Relaxed surfaces of ScPt9Co4Fe2 (P4/mmm)

Miller indices refer to the conventional cell with roughly a = 3.9 Å, c = 14.7 Å. A slab's termination, or an adsorbate's site, needn't be the most stable one. Unless it was free, the lattice is the bulk crystal's, which may come from another functional.

A (114) slab with H added as an adsorbate (16 Co, 8 Fe, 1 H, 36 Pt and 4 Sc atoms, net moment 67.3 μB), relaxed in RPBE with the first 32 atoms held:
65
Lattice="5.5303 0 0 0 18.917 0 0 0 21.8698" pbc="T T F"
Pt 1.41 9.918 6.218
Pt 4.121 9.918 6.218
Sc 0 12.431 6.226
Pt 2.765 12.432 6.169
Pt 1.382 0.679 6.369
Pt 4.148 0.679 6.369
Fe 0 2.965 6.434
Fe 2.765 2.962 6.429
Pt 1.385 5.34 6.393
Pt 4.145 5.34 6.393
Co 2.765 7.578 6.407
Pt 1.393 14.992 6.38
Pt 4.138 14.992 6.38
Co 0 7.594 6.451
Co 0 17.204 6.48
Co 2.765 17.228 6.478
Sc 2.765 10.849 8.427
Fe 0 1.355 8.539
Fe 2.765 1.354 8.536
Co 0 6.018 8.514
Co 2.765 6.04 8.538
Pt 1.381 8.309 8.533
Pt 4.149 8.309 8.533
Pt 0 10.83 8.519
Co 0 15.642 8.492
Pt 1.383 3.712 8.605
Pt 4.147 3.712 8.605
Pt 1.378 13.359 8.633
Pt 4.153 13.359 8.633
Co 2.765 15.609 8.556
Pt 1.382 17.941 8.602
Pt 4.149 17.941 8.602
Pt 1.394 6.684 10.739
Pt 1.386 2.108 10.772
Pt 4.149 2.105 10.769
Co 0.003 4.436 10.814
Pt 4.153 6.699 10.754
Pt 2.757 9.22 10.847
Pt 1.375 11.727 10.841
Pt 4.142 11.735 10.839
Co 0 14.002 10.835
Pt 1.38 16.331 10.764
Pt 4.147 16.331 10.764
Fe 0.001 18.691 10.836
Fe 2.765 18.69 10.832
Co 2.772 4.404 10.878
Co 2.757 14.023 10.855
Sc 5.527 9.192 10.953
Co 2.776 2.834 12.893
Co 5.525 2.805 12.896
Co 2.749 12.451 12.918
Fe 2.764 17.077 12.938
Fe 5.528 17.081 12.944
Pt 1.382 0.445 13.002
Pt 4.146 0.445 13.003
Pt 1.38 5.031 12.991
Pt 4.165 5.044 12.993
Co 5.526 12.48 12.954
Pt 1.377 14.71 12.978
Pt 4.145 14.704 12.975
Sc 2.769 7.597 13.115
Pt 4.147 10.137 13.138
Pt 5.512 7.558 13.242
Pt 1.341 10.139 13.185
H 0.844 8.761 14.243

A (114) slab with H added as an adsorbate (16 Co, 8 Fe, 1 H, 36 Pt and 4 Sc atoms, net moment 67.2 μB), relaxed in RPBE with the first 32 atoms held:
65
Lattice="5.5303 0 0 0 18.917 0 0 0 21.8698" pbc="T T F"
Pt 1.41 9.918 6.218
Pt 4.121 9.918 6.218
Sc 0 12.431 6.226
Pt 2.765 12.432 6.169
Pt 1.382 0.679 6.369
Pt 4.148 0.679 6.369
Fe 0 2.965 6.434
Fe 2.765 2.962 6.429
Pt 1.385 5.34 6.393
Pt 4.145 5.34 6.393
Co 2.765 7.578 6.407
Pt 1.393 14.992 6.38
Pt 4.138 14.992 6.38
Co 0 7.594 6.451
Co 0 17.204 6.48
Co 2.765 17.228 6.478
Sc 2.765 10.849 8.427
Fe 0 1.355 8.539
Fe 2.765 1.354 8.536
Co 0 6.018 8.514
Co 2.765 6.04 8.538
Pt 1.381 8.309 8.533
Pt 4.149 8.309 8.533
Pt 0 10.83 8.519
Co 0 15.642 8.492
Pt 1.383 3.712 8.605
Pt 4.147 3.712 8.605
Pt 1.378 13.359 8.633
Pt 4.153 13.359 8.633
Co 2.765 15.609 8.556
Pt 1.382 17.941 8.602
Pt 4.149 17.941 8.602
Pt 1.388 6.687 10.739
Pt 4.142 6.687 10.739
Pt 1.383 2.103 10.769
Pt 4.147 2.103 10.769
Co 0 4.431 10.811
Pt 1.385 11.724 10.832
Pt 4.146 11.724 10.832
Co 0 13.99 10.841
Pt 1.381 16.329 10.763
Pt 4.149 16.329 10.763
Fe 0 18.688 10.835
Fe 2.765 18.686 10.832
Co 2.765 4.402 10.873
Pt 2.765 9.21 10.874
Co 2.765 14.02 10.854
Sc 0 9.199 10.963
Co 0 2.799 12.897
Co 2.765 2.827 12.892
Co 0 12.494 12.944
Co 2.765 12.457 12.913
Fe 0 17.078 12.946
Fe 2.765 17.077 12.938
Pt 1.383 0.442 13.002
Pt 4.147 0.442 13.002
Pt 1.372 5.029 12.989
Pt 4.158 5.029 12.989
Pt 1.383 14.709 12.978
Pt 4.147 14.709 12.978
Sc 2.765 7.575 13.141
Pt 0 7.559 13.187
Pt 1.382 10.104 13.201
Pt 4.149 10.104 13.201
H 0 10.234 14.293

A (114) slab with H added as an adsorbate (16 Co, 8 Fe, 1 H, 36 Pt and 4 Sc atoms, net moment 67.2 μB), relaxed in RPBE with the first 32 atoms held:
65
Lattice="5.5303 0 0 0 18.917 0 0 0 21.8698" pbc="T T F"
Pt 1.41 9.918 6.218
Pt 4.121 9.918 6.218
Sc 0 12.431 6.226
Pt 2.765 12.432 6.169
Pt 1.382 0.679 6.369
Pt 4.148 0.679 6.369
Fe 0 2.965 6.434
Fe 2.765 2.962 6.429
Pt 1.385 5.34 6.393
Pt 4.145 5.34 6.393
Co 2.765 7.578 6.407
Pt 1.393 14.992 6.38
Pt 4.138 14.992 6.38
Co 0 7.594 6.451
Co 0 17.204 6.48
Co 2.765 17.228 6.478
Sc 2.765 10.849 8.427
Fe 0 1.355 8.539
Fe 2.765 1.354 8.536
Co 0 6.018 8.514
Co 2.765 6.04 8.538
Pt 1.381 8.309 8.533
Pt 4.149 8.309 8.533
Pt 0 10.83 8.519
Co 0 15.642 8.492
Pt 1.383 3.712 8.605
Pt 4.147 3.712 8.605
Pt 1.378 13.359 8.633
Pt 4.153 13.359 8.633
Co 2.765 15.609 8.556
Pt 1.382 17.941 8.602
Pt 4.149 17.941 8.602
Pt 1.384 2.111 10.771
Pt 4.147 2.111 10.771
Co 0 4.445 10.811
Pt 1.384 6.704 10.766
Pt 4.147 6.704 10.766
Pt 1.383 11.741 10.834
Pt 4.147 11.741 10.834
Co 0 14.013 10.832
Pt 1.382 16.338 10.766
Pt 4.148 16.338 10.766
Fe 0 18.698 10.835
Fe 2.765 18.696 10.832
Co 2.765 4.414 10.869
Sc 0 9.209 10.939
Pt 2.765 9.218 10.855
Co 2.765 14.032 10.855
Co 0 2.803 12.899
Co 2.765 2.828 12.898
Co 2.765 12.458 12.917
Fe 0 17.086 12.945
Fe 2.765 17.082 12.94
Pt 1.383 0.448 13.004
Pt 4.147 0.448 13.004
Pt 1.376 5.026 12.99
Pt 4.155 5.026 12.99
Co 0 12.488 12.954
Pt 1.381 14.714 12.977
Pt 4.149 14.714 12.977
Sc 2.765 7.599 13.136
Pt 1.356 10.149 13.135
Pt 4.174 10.149 13.135
Pt 0 7.541 13.251
H 0 8.165 14.71

A (114) slab with OH added as an adsorbate (16 Co, 8 Fe, 1 H, 1 O, 36 Pt and 4 Sc atoms, net moment 67.6 μB), relaxed in RPBE with the first 32 atoms held:
66
Lattice="5.5303 0 0 0 18.917 0 0 0 21.8698" pbc="T T F"
Pt 1.41 9.918 6.218
Pt 4.121 9.918 6.218
Sc 0 12.431 6.226
Pt 2.765 12.432 6.169
Pt 1.382 0.679 6.369
Pt 4.148 0.679 6.369
Fe 0 2.965 6.434
Fe 2.765 2.962 6.429
Pt 1.385 5.34 6.393
Pt 4.145 5.34 6.393
Co 2.765 7.578 6.407
Pt 1.393 14.992 6.38
Pt 4.138 14.992 6.38
Co 0 7.594 6.451
Co 0 17.204 6.48
Co 2.765 17.228 6.478
Sc 2.765 10.849 8.427
Fe 0 1.355 8.539
Fe 2.765 1.354 8.536
Co 0 6.018 8.514
Co 2.765 6.04 8.538
Pt 1.381 8.309 8.533
Pt 4.149 8.309 8.533
Pt 0 10.83 8.519
Co 0 15.642 8.492
Pt 1.383 3.712 8.605
Pt 4.147 3.712 8.605
Pt 1.378 13.359 8.633
Pt 4.153 13.359 8.633
Co 2.765 15.609 8.556
Pt 1.382 17.941 8.602
Pt 4.149 17.941 8.602
Pt 1.391 6.69 10.73
Pt 4.139 6.69 10.729
Pt 1.382 2.108 10.77
Pt 4.147 2.108 10.77
Co 0 4.447 10.805
Pt 1.386 11.742 10.831
Pt 4.144 11.742 10.83
Co 0 14.011 10.829
Pt 1.381 16.337 10.766
Pt 4.148 16.337 10.766
Fe 0 18.695 10.837
Fe 2.765 18.694 10.835
Co 2.765 4.413 10.86
Pt 2.764 9.181 10.887
Sc 5.529 9.213 10.9
Co 2.765 14.034 10.856
Co 2.766 2.841 12.884
Co 5.529 2.82 12.895
Co 2.765 12.46 12.915
Fe 0 17.087 12.943
Fe 2.765 17.082 12.94
Pt 1.384 0.454 13.004
Pt 4.146 0.454 13.004
Pt 1.371 5.05 12.965
Pt 4.157 5.051 12.965
Co 5.529 12.467 12.964
Pt 1.38 14.709 12.977
Pt 4.149 14.709 12.978
Pt 5.525 7.633 13.097
Pt 1.352 10.149 13.119
Pt 4.175 10.149 13.12
Sc 2.758 7.607 13.729
O 2.694 7.506 15.587
H 2.358 7.532 16.49

A (114) slab with OH added as an adsorbate (16 Co, 8 Fe, 1 H, 1 O, 36 Pt and 4 Sc atoms, net moment 67.8 μB), relaxed in RPBE with the first 32 atoms held:
66
Lattice="5.5303 0 0 0 18.917 0 0 0 21.8698" pbc="T T F"
Pt 1.41 9.918 6.218
Pt 4.121 9.918 6.218
Sc 0 12.431 6.226
Pt 2.765 12.432 6.169
Pt 1.382 0.679 6.369
Pt 4.148 0.679 6.369
Fe 0 2.965 6.434
Fe 2.765 2.962 6.429
Pt 1.385 5.34 6.393
Pt 4.145 5.34 6.393
Co 2.765 7.578 6.407
Pt 1.393 14.992 6.38
Pt 4.138 14.992 6.38
Co 0 7.594 6.451
Co 0 17.204 6.48
Co 2.765 17.228 6.478
Sc 2.765 10.849 8.427
Fe 0 1.355 8.539
Fe 2.765 1.354 8.536
Co 0 6.018 8.514
Co 2.765 6.04 8.538
Pt 1.381 8.309 8.533
Pt 4.149 8.309 8.533
Pt 0 10.83 8.519
Co 0 15.642 8.492
Pt 1.383 3.712 8.605
Pt 4.147 3.712 8.605
Pt 1.378 13.359 8.633
Pt 4.153 13.359 8.633
Co 2.765 15.609 8.556
Pt 1.382 17.941 8.602
Pt 4.149 17.941 8.602
Pt 1.388 6.688 10.736
Pt 4.143 6.696 10.733
Pt 1.385 2.13 10.763
Pt 4.147 2.108 10.756
Co 5.518 4.449 10.814
Pt 1.388 11.749 10.848
Pt 4.152 11.724 10.818
Co 5.511 14.028 10.787
Co 2.791 14.053 10.809
Pt 1.382 16.357 10.821
Pt 4.148 16.398 10.844
Fe 0.011 18.71 10.811
Fe 2.756 18.707 10.808
Co 2.781 4.42 10.878
Sc 0.007 9.2 10.939
Pt 2.767 9.215 10.856
Co 5.482 2.838 12.895
Co 2.81 2.864 12.888
Co 2.831 12.383 12.921
Pt 1.381 14.548 12.91
Pt 4.149 0.446 12.968
Pt 1.387 0.581 12.958
Pt 1.377 5.05 12.988
Pt 4.162 5.075 12.995
Co 5.461 12.396 12.972
Pt 4.15 14.649 12.962
Sc 2.757 7.6 13.149
Fe 2.776 17.025 13.108
Fe 5.516 17.034 13.114
Pt 0.001 7.599 13.198
Pt 1.358 10.106 13.155
Pt 4.176 10.081 13.159
O 1.382 17.112 14.575
H 1.386 17.823 15.24

A (114) slab (16 Co, 8 Fe, 36 Pt and 4 Sc atoms, net moment 67.4 μB), relaxed in RPBE with the first 32 atoms held:
64
Lattice="5.5303 0 0 0 18.917 0 0 0 21.8698" pbc="T T F"
Pt 1.41 9.918 6.218
Pt 4.121 9.918 6.218
Sc 0 12.431 6.226
Pt 2.765 12.432 6.169
Pt 1.382 0.679 6.369
Pt 4.148 0.679 6.369
Fe 0 2.965 6.434
Fe 2.765 2.962 6.429
Pt 1.385 5.34 6.393
Pt 4.145 5.34 6.393
Co 2.765 7.578 6.407
Pt 1.393 14.992 6.38
Pt 4.138 14.992 6.38
Co 0 7.594 6.451
Co 0 17.204 6.48
Co 2.765 17.228 6.478
Sc 2.765 10.849 8.427
Fe 0 1.355 8.539
Fe 2.765 1.354 8.536
Co 0 6.018 8.514
Co 2.765 6.04 8.538
Pt 1.381 8.309 8.533
Pt 4.149 8.309 8.533
Pt 0 10.83 8.519
Co 0 15.642 8.492
Pt 1.383 3.712 8.605
Pt 4.147 3.712 8.605
Pt 1.378 13.359 8.633
Pt 4.153 13.359 8.633
Co 2.765 15.609 8.556
Pt 1.382 17.941 8.602
Pt 4.149 17.941 8.602
Pt 1.387 6.683 10.735
Pt 4.143 6.683 10.735
Pt 1.384 2.106 10.771
Pt 4.147 2.106 10.771
Co 0 4.438 10.819
Pt 1.383 11.736 10.836
Pt 4.147 11.736 10.836
Co 0 14.005 10.832
Pt 1.382 16.333 10.766
Pt 4.148 16.333 10.766
Fe 0 18.692 10.837
Fe 2.765 18.691 10.834
Co 2.765 4.405 10.883
Sc 0 9.195 10.943
Pt 2.765 9.214 10.853
Co 2.765 14.025 10.857
Co 0 2.815 12.895
Co 2.765 2.84 12.893
Co 2.765 12.447 12.92
Fe 0 17.081 12.944
Fe 2.765 17.077 12.939
Pt 1.384 0.449 13.004
Pt 4.147 0.449 13.004
Pt 1.372 5.052 12.994
Pt 4.158 5.052 12.994
Co 0 12.462 12.962
Pt 1.38 14.702 12.977
Pt 4.15 14.702 12.977
Sc 2.765 7.614 13.144
Pt 1.356 10.124 13.149
Pt 4.174 10.124 13.149
Pt 0 7.616 13.209
